Relaxed structures from a DFT study of the reaction Hf-N-H* + BCl3 → Hf-N-BCl2* + HCl (next cycle's ligand exchange; following N-H* + HfCl4 → N-HfCl3* + HCl and then N-HfCl3* + NH3 → N-HfCl2(NH2)* + HCl and then N-HfCl2(NH2)* + NH3 → N-HfCl(NH2)2* + HCl and then N-HfCl(NH2)2* + NH3 → N-Hf(NH2)3* + HCl; the grafted Hf is bonded to one N and two NH2 of the surface) on β-Si3N4(0001) with 6.0 NH2 and 6.0 NH per nm²

They can include metastable forms and reference structures, such as a clean host or a free molecule. Learned potentials proposed many of the starting structures, and made any amorphous part.

A slab (BCl3H50HfN72Si45), relaxed in r2SCAN+rVV10 with the first 60 atoms held:
172
Lattice="13.1581 0 0 -6.5791 11.3953 0 0 0 27.5" pbc="T T F"
H 10.907 0.976 6
H 6.859 1.361 6
H 1.971 1.461 6
H 4.328 4.775 6
H 0.28 5.159 6
H 8.55 5.26 6
H -2.251 8.573 6
H 6.859 8.958 6
H 1.971 9.058 6
H 4.546 1.866 6.36
H -0.657 2.727 6.36
H 9.268 3.005 6.359
H -2.033 5.664 6.36
H 5.922 6.525 6.36
H 2.69 6.803 6.359
H 4.546 9.463 6.36
H -0.657 10.323 6.36
H -3.89 10.602 6.359
N 8.772 0 7.197
Si 10.487 0.212 7.197
Si 7.731 1.378 7.197
Si 1.52 2.207 7.197
N -0.203 2.392 7.197
N 4.609 2.426 7.197
N 8.752 2.779 7.197
N 2.193 3.798 7.197
Si 3.908 4.011 7.197
Si 1.152 5.177 7.197
Si 8.099 6.006 7.197
N -1.97 6.225 7.197
N 6.376 6.19 7.197
N 2.173 6.577 7.197
N -4.386 7.597 7.197
Si -2.672 7.809 7.197
Si 7.731 8.975 7.197
Si 1.52 9.804 7.197
N -0.203 9.989 7.197
N 4.609 10.023 7.197
N -4.406 10.375 7.197
N 4.386 0 8.649
N 10.985 1.02 8.649
N 1.97 1.372 8.649
N 6.782 1.406 8.649
Si 5.059 1.591 8.649
Si -1.152 2.42 8.649
Si 9.251 3.586 8.649
N -2.193 3.798 8.649
N 4.406 4.818 8.649
N 0.203 5.205 8.649
N 8.549 5.171 8.649
Si -1.52 5.39 8.649
Si 5.427 6.218 8.649
Si 2.672 7.384 8.649
N 4.386 7.597 8.649
N -2.173 8.617 8.649
N 1.97 8.969 8.649
N 6.782 9.003 8.649
Si 5.059 9.188 8.649
Si -1.152 10.017 8.649
Si -3.908 11.183 8.649
Si 10.485 0.204 10.096
Si 7.735 1.388 10.105
Si 1.512 2.202 10.103
N -0.215 2.382 10.095
N 4.612 2.411 10.1
N 8.762 2.789 10.091
N 2.189 3.795 10.112
Si 3.907 3.999 10.095
Si 1.162 5.185 10.096
Si 8.085 6.009 10.097
N -1.958 6.221 10.098
N 6.36 6.191 10.093
N 2.179 6.591 10.095
N -4.386 7.596 10.117
Si -2.668 7.807 10.104
Si 7.736 8.983 10.095
Si 1.498 9.805 10.09
N -0.228 9.975 10.129
N 4.61 10.014 10.089
N -4.392 10.38 10.102
N 2.187 11.394 10.117
N 10.976 1.009 11.549
Si 9.266 3.609 11.538
N 4.38 4.824 11.537
N 0.224 5.224 11.548
N 8.532 5.17 11.545
Si 5.407 6.205 11.547
N 1.985 8.985 11.534
N 6.775 8.983 11.531
Si 5.064 9.182 11.541
N 1.98 1.377 11.556
N 6.797 1.406 11.565
Si 5.073 1.577 11.558
Si -1.157 2.401 11.556
N -2.175 3.803 11.641
Si -1.491 5.392 11.556
Si 2.665 7.399 11.555
N -2.209 8.613 11.58
Si -1.146 9.989 11.644
Si -3.895 11.187 11.564
N -2.177 11.384 11.649
N 4.38 7.596 11.658
N -0.153 2.386 12.943
N 4.586 2.468 12.93
N 8.776 2.754 12.922
N 6.395 6.177 12.94
N -1.998 6.263 12.94
Si 1.496 9.849 12.945
N 4.561 10.072 12.917
N -4.42 10.313 12.948
Si 10.451 0.239 13.01
Si 7.727 1.414 13.028
Si 1.551 2.225 13.01
Si 3.91 4.023 13.002
Si 1.145 5.153 13.013
Si 8.091 5.982 13.007
N 2.165 6.546 12.968
Si -2.744 7.786 12.99
Si 7.694 8.959 12.997
N 8.743 0.018 13.132
N 2.212 3.808 13.1
N 8.716 7.581 13.11
N -0.194 9.886 13.068
H 9.529 2.703 13.606
H -0.489 3.078 13.614
H 2.969 6.397 13.583
H 6.056 6.85 13.627
H -2.299 5.625 13.673
H 4.414 9.449 13.699
H -4.471 10.952 13.744
H 5.014 2.086 13.769
H 1.908 7.991 14.285
N 10.85 1.109 14.436
N 4.319 4.903 14.432
N 0.157 4.994 14.415
N 8.67 5.207 14.437
N 6.699 8.906 14.414
N 1.965 1.385 14.454
N 6.819 1.571 14.491
N 1.821 8.996 14.455
H 11.797 1.385 14.638
H 8.446 4.234 14.577
H 5.291 5.115 14.6
N -2.339 8.453 14.6
H 6.193 9.757 14.621
H -2.592 11.088 14.621
H 6.786 2.518 14.848
H -0.256 5.849 14.783
H -3.138 8.995 14.926
H 1.239 0.986 15.028
H 2.699 1.743 15.047
H 2.571 9.325 15.048
H 7.153 0.923 15.226
H 0.656 4.535 15.168
H -2.318 7.629 15.201
H 7.234 8.646 15.234
Hf -0.345 9.432 15.202
H 5.166 0.561 15.318
H 10.295 0.943 15.262
H 3.858 4.58 15.272
H 8.54 5.738 15.288
N -1.954 11.096 15.414
N 0.01 7.552 16.022
H 0.929 7.132 16.072
N 0.726 10.828 16.358
Cl -4.438 10.457 16.624
H 1.667 10.611 16.666
H -0.523 7.192 16.805
B -2.642 10.962 16.758
H 0.279 11.295 17.141
Cl -1.804 9.469 17.642
Cl 4.14 1.091 17.773

A slab (BCl3H50HfN72Si45), relaxed in r2SCAN+rVV10 with the first 60 atoms held:
172
Lattice="13.1581 0 0 -6.5791 11.3953 0 0 0 27.5" pbc="T T F"
H 10.907 0.976 6
H 6.859 1.361 6
H 1.971 1.461 6
H 4.328 4.775 6
H 0.28 5.159 6
H 8.55 5.26 6
H -2.251 8.573 6
H 6.859 8.958 6
H 1.971 9.058 6
H 4.546 1.866 6.36
H -0.657 2.727 6.36
H 9.268 3.005 6.359
H -2.033 5.664 6.36
H 5.922 6.525 6.36
H 2.69 6.803 6.359
H 4.546 9.463 6.36
H -0.657 10.323 6.36
H -3.89 10.602 6.359
N 8.772 0 7.197
Si 10.487 0.212 7.197
Si 7.731 1.378 7.197
Si 1.52 2.207 7.197
N -0.203 2.392 7.197
N 4.609 2.426 7.197
N 8.752 2.779 7.197
N 2.193 3.798 7.197
Si 3.908 4.011 7.197
Si 1.152 5.177 7.197
Si 8.099 6.006 7.197
N -1.97 6.225 7.197
N 6.376 6.19 7.197
N 2.173 6.577 7.197
N -4.386 7.597 7.197
Si -2.672 7.809 7.197
Si 7.731 8.975 7.197
Si 1.52 9.804 7.197
N -0.203 9.989 7.197
N 4.609 10.023 7.197
N -4.406 10.375 7.197
N 4.386 0 8.649
N 10.985 1.02 8.649
N 1.97 1.372 8.649
N 6.782 1.406 8.649
Si 5.059 1.591 8.649
Si -1.152 2.42 8.649
Si 9.251 3.586 8.649
N -2.193 3.798 8.649
N 4.406 4.818 8.649
N 0.203 5.205 8.649
N 8.549 5.171 8.649
Si -1.52 5.39 8.649
Si 5.427 6.218 8.649
Si 2.672 7.384 8.649
N 4.386 7.597 8.649
N -2.173 8.617 8.649
N 1.97 8.969 8.649
N 6.782 9.003 8.649
Si 5.059 9.188 8.649
Si -1.152 10.017 8.649
Si -3.908 11.183 8.649
Si 10.489 0.205 10.099
Si 7.738 1.387 10.105
Si 1.509 2.207 10.104
N -0.218 2.389 10.097
N 4.617 2.412 10.102
N 8.763 2.79 10.093
N 2.189 3.797 10.116
Si 3.908 3.998 10.099
Si 1.159 5.186 10.102
Si 8.084 6.007 10.098
N -1.954 6.22 10.103
N 6.359 6.184 10.094
N 2.18 6.589 10.093
N 8.772 7.594 10.113
Si -2.669 7.803 10.095
Si 7.735 8.98 10.095
Si 1.502 9.806 10.088
N -0.224 9.983 10.118
N 4.612 10.013 10.091
N -4.399 10.383 10.099
N 2.192 11.394 10.118
Si 9.262 3.609 11.544
N 4.386 4.812 11.547
N 8.534 5.173 11.547
N 1.988 8.98 11.53
N 6.775 8.969 11.53
Si 5.067 9.176 11.539
N 10.98 1.011 11.553
N 1.971 1.386 11.557
N 6.801 1.396 11.564
Si 5.08 1.577 11.56
Si -1.16 2.411 11.56
N 0.226 5.227 11.562
Si -1.49 5.404 11.572
Si 5.41 6.197 11.551
Si 2.67 7.395 11.551
N -2.21 8.621 11.551
Si -1.148 9.998 11.62
Si -3.908 11.199 11.556
N -2.179 3.815 11.655
N 4.384 7.59 11.652
N -2.188 11.39 11.653
N -0.156 2.4 12.945
N 4.608 2.476 12.931
N 8.768 2.742 12.92
N 6.399 6.175 12.943
Si 1.499 9.839 12.941
N 4.57 10.065 12.916
N -4.469 10.337 12.929
Si 10.464 0.234 13.016
Si 7.73 1.393 13.031
Si 1.544 2.218 13.021
Si 3.911 4.023 13.019
Si 1.154 5.157 13.028
Si 8.095 5.984 13.011
N -1.984 6.291 12.965
N 2.179 6.539 12.958
Si -2.74 7.811 12.968
Si 7.684 8.955 13.001
N -0.191 9.918 13.033
N 8.757 0.003 13.145
N 2.21 3.799 13.135
N 8.723 7.583 13.119
H 9.508 2.715 13.619
H -0.503 3.067 13.634
H 2.972 6.417 13.592
H 6.051 6.833 13.638
H -2.318 5.655 13.687
H 4.437 9.448 13.707
H -4.448 10.952 13.745
H 4.766 1.965 13.79
H -2.947 9.642 14.145
H 1.8 7.954 14.29
N 10.87 1.098 14.443
N 4.318 4.904 14.446
N 0.185 5.059 14.448
N 8.68 5.201 14.434
N -2.394 8.813 14.393
N 6.706 8.903 14.427
N 1.98 1.354 14.455
N 6.839 1.49 14.502
N 1.766 8.964 14.454
H 11.821 1.355 14.649
H 8.417 4.239 14.591
H 5.292 5.105 14.622
H 6.207 9.754 14.65
H 6.604 2.424 14.812
H -0.239 5.922 14.774
H 1.245 0.864 14.95
H 4.103 0.056 15.067
H 2.53 9.239 15.056
H 2.523 1.844 15.157
H 0.687 4.637 15.22
H -2.906 8.445 15.194
H 7.246 8.632 15.241
Hf -0.381 9.531 15.162
H 7.25 0.943 15.263
H 10.321 0.923 15.271
H 3.85 4.59 15.286
H 8.591 5.743 15.282
N -1.864 11.191 15.844
H 5.362 0.58 15.901
H -1.347 7.093 16.147
N -0.577 7.748 16.148
N 0.784 10.627 16.506
H 1.771 10.487 16.678
Cl -4.294 10.198 16.78
H -0.004 7.545 16.958
B -2.737 11.212 17.112
H 0.387 11.004 17.361
Cl 3.34 1.61 17.463
Cl -1.85 10.538 18.57

A slab (BCl3H50HfN72Si45), relaxed in r2SCAN+rVV10 with the first 60 atoms held:
172
Lattice="13.1581 0 0 -6.5791 11.3953 0 0 0 27.5" pbc="T T F"
H 10.907 0.976 6
H 6.859 1.361 6
H 1.971 1.461 6
H 4.328 4.775 6
H 0.28 5.159 6
H 8.55 5.26 6
H -2.251 8.573 6
H 6.859 8.958 6
H 1.971 9.058 6
H 4.546 1.866 6.36
H -0.657 2.727 6.36
H 9.268 3.005 6.359
H -2.033 5.664 6.36
H 5.922 6.525 6.36
H 2.69 6.803 6.359
H 4.546 9.463 6.36
H -0.657 10.323 6.36
H -3.89 10.602 6.359
N 8.772 0 7.197
Si 10.487 0.212 7.197
Si 7.731 1.378 7.197
Si 1.52 2.207 7.197
N -0.203 2.392 7.197
N 4.609 2.426 7.197
N 8.752 2.779 7.197
N 2.193 3.798 7.197
Si 3.908 4.011 7.197
Si 1.152 5.177 7.197
Si 8.099 6.006 7.197
N -1.97 6.225 7.197
N 6.376 6.19 7.197
N 2.173 6.577 7.197
N -4.386 7.597 7.197
Si -2.672 7.809 7.197
Si 7.731 8.975 7.197
Si 1.52 9.804 7.197
N -0.203 9.989 7.197
N 4.609 10.023 7.197
N -4.406 10.375 7.197
N 4.386 0 8.649
N 10.985 1.02 8.649
N 1.97 1.372 8.649
N 6.782 1.406 8.649
Si 5.059 1.591 8.649
Si -1.152 2.42 8.649
Si 9.251 3.586 8.649
N -2.193 3.798 8.649
N 4.406 4.818 8.649
N 0.203 5.205 8.649
N 8.549 5.171 8.649
Si -1.52 5.39 8.649
Si 5.427 6.218 8.649
Si 2.672 7.384 8.649
N 4.386 7.597 8.649
N -2.173 8.617 8.649
N 1.97 8.969 8.649
N 6.782 9.003 8.649
Si 5.059 9.188 8.649
Si -1.152 10.017 8.649
Si -3.908 11.183 8.649
N 8.776 0.005 10.109
Si 10.496 0.205 10.097
Si 7.739 1.388 10.097
Si 1.509 2.213 10.105
N -0.217 2.409 10.096
N 4.614 2.414 10.098
N 8.757 2.796 10.104
N 2.19 3.803 10.125
Si 3.911 4 10.104
Si 1.154 5.191 10.106
Si 8.084 6.002 10.102
N -1.958 6.218 10.105
N 6.359 6.177 10.096
N 2.181 6.588 10.098
N 8.774 7.59 10.114
Si -2.669 7.802 10.091
Si 7.736 8.974 10.093
Si 1.512 9.81 10.09
N -0.214 9.99 10.099
N 4.614 10.01 10.092
N -4.405 10.383 10.096
N 11.006 1.017 11.537
N 6.785 1.393 11.549
N -2.203 8.637 11.534
N 6.778 8.943 11.526
N 2.001 8.982 11.532
Si 5.072 9.159 11.535
N 1.966 1.392 11.566
Si 5.064 1.577 11.554
Si -1.162 2.431 11.56
Si 9.234 3.603 11.574
N 4.412 4.787 11.565
N 0.216 5.238 11.568
N 8.531 5.179 11.56
Si -1.502 5.412 11.582
Si 5.417 6.19 11.56
Si 2.669 7.397 11.558
Si -1.143 10.017 11.581
Si -3.921 11.197 11.554
N -2.202 11.393 11.633
N -2.202 3.821 11.679
N 4.385 7.577 11.65
N -0.162 2.458 12.943
N 6.413 6.187 12.95
Si 1.52 9.84 12.949
N 4.611 10.057 12.911
N -4.491 10.357 12.936
Si 10.513 0.228 12.996
Si 7.734 1.32 12.987
Si 1.527 2.237 13.018
N 4.583 2.439 12.957
N 8.705 2.732 12.962
Si 3.91 4.017 13.038
Si 1.154 5.185 13.031
Si 8.108 6.004 13.022
N -1.989 6.314 12.981
N 2.155 6.575 12.97
Si -2.714 7.857 12.97
Si 7.689 8.958 12.996
N -0.164 9.978 12.96
N 8.817 0 13.064
N 2.203 3.82 13.148
N 8.75 7.604 13.135
H 9.461 2.683 13.646
H -0.5 3.154 13.608
H 4.355 1.803 13.717
H -2.428 5.68 13.652
H 2.908 6.526 13.655
H 6.032 6.8 13.664
H 4.507 9.459 13.719
H -4.739 11.047 13.665
H -3.036 9.712 14.075
N -2.37 8.958 14.33
N 10.931 1.093 14.405
N 1.844 1.3 14.44
N 0.164 5.078 14.442
N 8.709 5.217 14.434
N 6.736 8.927 14.443
N 6.843 1.084 14.494
N 4.334 4.901 14.458
H 11.887 1.358 14.571
H 8.411 4.272 14.628
H 5.319 5.021 14.649
H -0.449 5.859 14.626
N 1.756 9.264 14.59
H 6.098 1.754 14.658
H 6.269 9.785 14.702
H 2.79 1.087 14.763
H 1.597 8.284 14.791
Hf -0.57 10.189 15.042
H 2.572 9.598 15.086
H 7.522 1.261 15.241
H 1.282 1.575 15.235
H -2.752 8.562 15.187
H 7.235 8.559 15.241
H 10.4 0.945 15.252
H 3.859 4.572 15.289
H 0.667 4.818 15.279
H 8.697 5.772 15.279
N 4.387 0.029 15.571
H -3.009 10.984 15.986
H -1.077 7.61 16.055
H 4.625 0.805 16.186
N -0.591 8.473 16.257
Cl 8.971 1.436 17.039
H 0.025 8.275 17.037
N 0.384 10.899 17.118
H 1.167 10.27 17.287
Cl 6.047 2.143 17.555
H -0.371 10.499 17.677
B 7.35 0.822 17.81
Cl 7.617 0.554 19.616

A slab (BCl2H49HfN72Si45), relaxed in r2SCAN+rVV10 with the first 60 atoms held:
170
Lattice="13.1581 0 0 -6.5791 11.3953 0 0 0 27.5" pbc="T T F"
H 10.907 0.976 6
H 6.859 1.361 6
H 1.971 1.461 6
H 4.328 4.775 6
H 0.28 5.159 6
H 8.55 5.26 6
H -2.251 8.573 6
H 6.859 8.958 6
H 1.971 9.058 6
H 4.546 1.866 6.36
H -0.657 2.727 6.36
H 9.268 3.005 6.359
H -2.033 5.664 6.36
H 5.922 6.525 6.36
H 2.69 6.803 6.359
H 4.546 9.463 6.36
H -0.657 10.323 6.36
H -3.89 10.602 6.359
N 8.772 0 7.197
Si 10.487 0.212 7.197
Si 7.731 1.378 7.197
Si 1.52 2.207 7.197
N -0.203 2.392 7.197
N 4.609 2.426 7.197
N 8.752 2.779 7.197
N 2.193 3.798 7.197
Si 3.908 4.011 7.197
Si 1.152 5.177 7.197
Si 8.099 6.006 7.197
N -1.97 6.225 7.197
N 6.376 6.19 7.197
N 2.173 6.577 7.197
N -4.386 7.597 7.197
Si -2.672 7.809 7.197
Si 7.731 8.975 7.197
Si 1.52 9.804 7.197
N -0.203 9.989 7.197
N 4.609 10.023 7.197
N -4.406 10.375 7.197
N 4.386 0 8.649
N 10.985 1.02 8.649
N 1.97 1.372 8.649
N 6.782 1.406 8.649
Si 5.059 1.591 8.649
Si -1.152 2.42 8.649
Si 9.251 3.586 8.649
N -2.193 3.798 8.649
N 4.406 4.818 8.649
N 0.203 5.205 8.649
N 8.549 5.171 8.649
Si -1.52 5.39 8.649
Si 5.427 6.218 8.649
Si 2.672 7.384 8.649
N 4.386 7.597 8.649
N -2.173 8.617 8.649
N 1.97 8.969 8.649
N 6.782 9.003 8.649
Si 5.059 9.188 8.649
Si -1.152 10.017 8.649
Si -3.908 11.183 8.649
N 8.771 0.002 10.121
Si 10.49 0.206 10.1
Si 7.736 1.389 10.107
Si 1.511 2.206 10.103
N -0.217 2.389 10.1
N 4.614 2.413 10.101
N 8.764 2.79 10.094
N 2.189 3.798 10.116
Si 3.908 3.999 10.098
Si 1.158 5.187 10.1
Si 8.083 6.006 10.098
N -1.959 6.218 10.101
N 6.358 6.183 10.095
N 2.18 6.589 10.094
N 8.771 7.593 10.113
Si -2.67 7.804 10.094
Si 7.734 8.979 10.095
Si 1.503 9.808 10.089
N -0.221 9.983 10.116
N 4.612 10.013 10.091
N -4.401 10.381 10.095
Si 9.261 3.607 11.547
N 4.387 4.81 11.549
N 8.531 5.171 11.548
N -2.207 8.622 11.548
N 1.987 8.982 11.53
N 6.774 8.965 11.531
Si 5.067 9.175 11.539
N 10.985 1.01 11.556
N 1.977 1.383 11.556
N 6.797 1.403 11.567
Si 5.073 1.572 11.557
Si -1.156 2.41 11.567
N 0.222 5.231 11.559
Si -1.494 5.404 11.57
Si 5.409 6.198 11.552
Si 2.669 7.399 11.55
Si -1.146 10 11.619
Si -3.903 11.189 11.554
N -2.187 11.385 11.629
N -2.179 3.812 11.66
N 4.383 7.59 11.652
N 4.577 2.452 12.936
N 8.766 2.742 12.927
N 6.398 6.178 12.947
Si 1.495 9.837 12.945
N 4.572 10.063 12.918
N -4.456 10.337 12.931
Si 10.462 0.23 13.014
Si 7.728 1.39 13.032
Si 1.549 2.221 13.011
N -0.153 2.41 12.96
Si 3.908 4.014 13.016
Si 1.152 5.166 13.019
Si 8.096 5.989 13.008
N -1.99 6.29 12.961
N 2.177 6.545 12.957
Si -2.738 7.816 12.966
Si 7.695 8.965 12.996
N -0.192 9.931 13.034
N 8.756 0.003 13.142
N 2.205 3.809 13.121
N 8.724 7.585 13.115
H 9.516 2.699 13.615
H -0.486 3.115 13.62
H 2.97 6.424 13.591
H 6.056 6.847 13.635
H -2.337 5.655 13.678
H 4.436 9.445 13.708
H -4.585 11.012 13.702
H 4.918 2.004 13.782
H -2.902 9.663 14.182
H 1.795 7.969 14.322
N 10.869 1.101 14.439
N 1.935 1.304 14.434
N 4.326 4.892 14.443
N 0.182 5.066 14.443
N 8.685 5.205 14.43
N -2.383 8.799 14.39
N 6.73 8.935 14.437
N 6.821 1.499 14.5
N 1.773 8.981 14.463
H 11.826 1.354 14.627
H 8.437 4.238 14.578
H 5.299 5.107 14.604
H 6.229 9.792 14.636
H -0.263 5.927 14.744
H 2.873 1.389 14.802
H 6.683 2.443 14.837
H 2.547 9.264 15.048
H 1.286 1.403 15.203
H 0.711 4.693 15.222
H -2.891 8.419 15.187
Hf -0.401 9.574 15.177
H 7.192 0.905 15.25
H 10.334 0.911 15.273
H 3.865 4.576 15.285
H 8.599 5.742 15.282
H 7.282 8.691 15.251
H 5.157 0.548 15.923
N -1.835 11.019 16.011
H -1.319 7.138 16.203
N -0.531 7.768 16.152
N 0.831 10.661 16.5
H 1.818 10.519 16.67
B -2.922 11.017 16.84
H 0.109 7.524 16.898
Cl -3.871 9.533 17.226
H 0.453 11.134 17.313
Cl 3.037 1.107 17.65

A slab (BCl2H49HfN72Si45), relaxed in r2SCAN+rVV10 with the first 60 atoms held:
170
Lattice="13.1581 0 0 -6.5791 11.3953 0 0 0 27.5" pbc="T T F"
H 10.907 0.976 6
H 6.859 1.361 6
H 1.971 1.461 6
H 4.328 4.775 6
H 0.28 5.159 6
H 8.55 5.26 6
H -2.251 8.573 6
H 6.859 8.958 6
H 1.971 9.058 6
H 4.546 1.866 6.36
H -0.657 2.727 6.36
H 9.268 3.005 6.359
H -2.033 5.664 6.36
H 5.922 6.525 6.36
H 2.69 6.803 6.359
H 4.546 9.463 6.36
H -0.657 10.323 6.36
H -3.89 10.602 6.359
N 8.772 0 7.197
Si 10.487 0.212 7.197
Si 7.731 1.378 7.197
Si 1.52 2.207 7.197
N -0.203 2.392 7.197
N 4.609 2.426 7.197
N 8.752 2.779 7.197
N 2.193 3.798 7.197
Si 3.908 4.011 7.197
Si 1.152 5.177 7.197
Si 8.099 6.006 7.197
N -1.97 6.225 7.197
N 6.376 6.19 7.197
N 2.173 6.577 7.197
N -4.386 7.597 7.197
Si -2.672 7.809 7.197
Si 7.731 8.975 7.197
Si 1.52 9.804 7.197
N -0.203 9.989 7.197
N 4.609 10.023 7.197
N -4.406 10.375 7.197
N 4.386 0 8.649
N 10.985 1.02 8.649
N 1.97 1.372 8.649
N 6.782 1.406 8.649
Si 5.059 1.591 8.649
Si -1.152 2.42 8.649
Si 9.251 3.586 8.649
N -2.193 3.798 8.649
N 4.406 4.818 8.649
N 0.203 5.205 8.649
N 8.549 5.171 8.649
Si -1.52 5.39 8.649
Si 5.427 6.218 8.649
Si 2.672 7.384 8.649
N 4.386 7.597 8.649
N -2.173 8.617 8.649
N 1.97 8.969 8.649
N 6.782 9.003 8.649
Si 5.059 9.188 8.649
Si -1.152 10.017 8.649
Si -3.908 11.183 8.649
N 8.772 0.001 10.123
Si 10.49 0.206 10.102
Si 7.736 1.389 10.107
Si 1.51 2.205 10.104
N -0.217 2.387 10.101
N 4.613 2.413 10.1
N 8.766 2.788 10.091
N 2.188 3.798 10.119
Si 3.908 3.998 10.098
Si 1.159 5.189 10.1
Si 8.083 6.006 10.097
N -1.958 6.219 10.101
N 6.358 6.183 10.095
N 2.181 6.59 10.095
N 8.772 7.593 10.113
Si -2.67 7.804 10.093
Si 7.733 8.978 10.094
Si 1.503 9.807 10.091
N -0.221 9.984 10.117
N 4.61 10.012 10.092
N -4.403 10.38 10.095
Si 9.266 3.607 11.541
N 4.384 4.809 11.549
N 8.535 5.171 11.543
N -2.205 8.623 11.548
N 1.981 8.982 11.537
N 6.771 8.96 11.528
Si 5.064 9.175 11.541
N 10.986 1.008 11.558
N 1.978 1.382 11.559
N 6.797 1.405 11.566
Si 5.074 1.574 11.557
Si -1.153 2.406 11.571
N 0.223 5.237 11.559
Si -1.494 5.403 11.568
Si 5.408 6.195 11.551
Si 2.668 7.399 11.553
Si -1.148 10.006 11.617
Si -3.905 11.187 11.553
N -2.19 11.386 11.626
N -2.173 3.811 11.658
N 4.382 7.589 11.656
N 4.568 2.446 12.936
N 8.772 2.742 12.915
N 6.399 6.166 12.945
N 4.572 10.065 12.92
N -4.465 10.335 12.931
Si 10.458 0.232 13.019
Si 7.727 1.4 13.038
Si 1.557 2.221 13.014
N -0.146 2.405 12.964
Si 3.911 4.011 13.017
Si 1.151 5.164 13.018
Si 8.097 5.98 13.009
N -1.998 6.284 12.962
N 2.179 6.544 12.964
Si -2.74 7.815 12.962
Si 7.692 8.954 12.992
Si 1.491 9.84 12.955
N -0.197 9.941 13.035
N 2.206 3.812 13.133
N 8.723 7.579 13.109
N 8.752 0.005 13.15
H 9.508 2.722 13.617
H -0.47 3.123 13.615
H -2.406 5.645 13.645
H 2.979 6.412 13.586
H 6.052 6.822 13.641
H 4.433 9.448 13.709
H -4.619 11.013 13.693
H 4.927 1.996 13.776
H -2.961 9.641 14.172
H 1.796 7.965 14.28
N 10.873 1.091 14.444
N 1.952 1.299 14.441
N 4.332 4.889 14.444
N 0.154 5.049 14.416
N 8.695 5.199 14.42
N -2.404 8.802 14.387
N 6.731 8.918 14.435
N 6.822 1.547 14.482
N 1.754 8.972 14.47
H 11.818 1.378 14.634
H 8.449 4.242 14.615
H 5.306 5.09 14.614
H -0.456 5.825 14.63
H 6.239 9.767 14.675
H 2.914 1.326 14.76
H 6.627 2.482 14.809
H 2.533 9.24 15.055
H 1.335 1.467 15.224
H -2.873 8.365 15.181
H 7.242 8.576 15.239
Hf -0.461 9.646 15.166
H 7.055 0.918 15.256
H 10.302 0.981 15.267
H 3.863 4.576 15.283
H 0.628 4.745 15.257
H 8.785 5.752 15.261
H -2.899 10.737 16.032
N -1.896 10.87 16.032
N -0.428 7.734 16.203
H 0.536 7.42 16.266
N 0.775 10.745 16.467
H 1.78 10.679 16.555
H 4.89 0.246 16.653
B -1.226 6.949 16.995
Cl -2.996 7.236 17.205
H 0.433 11.182 17.314
Cl -0.612 5.527 17.894
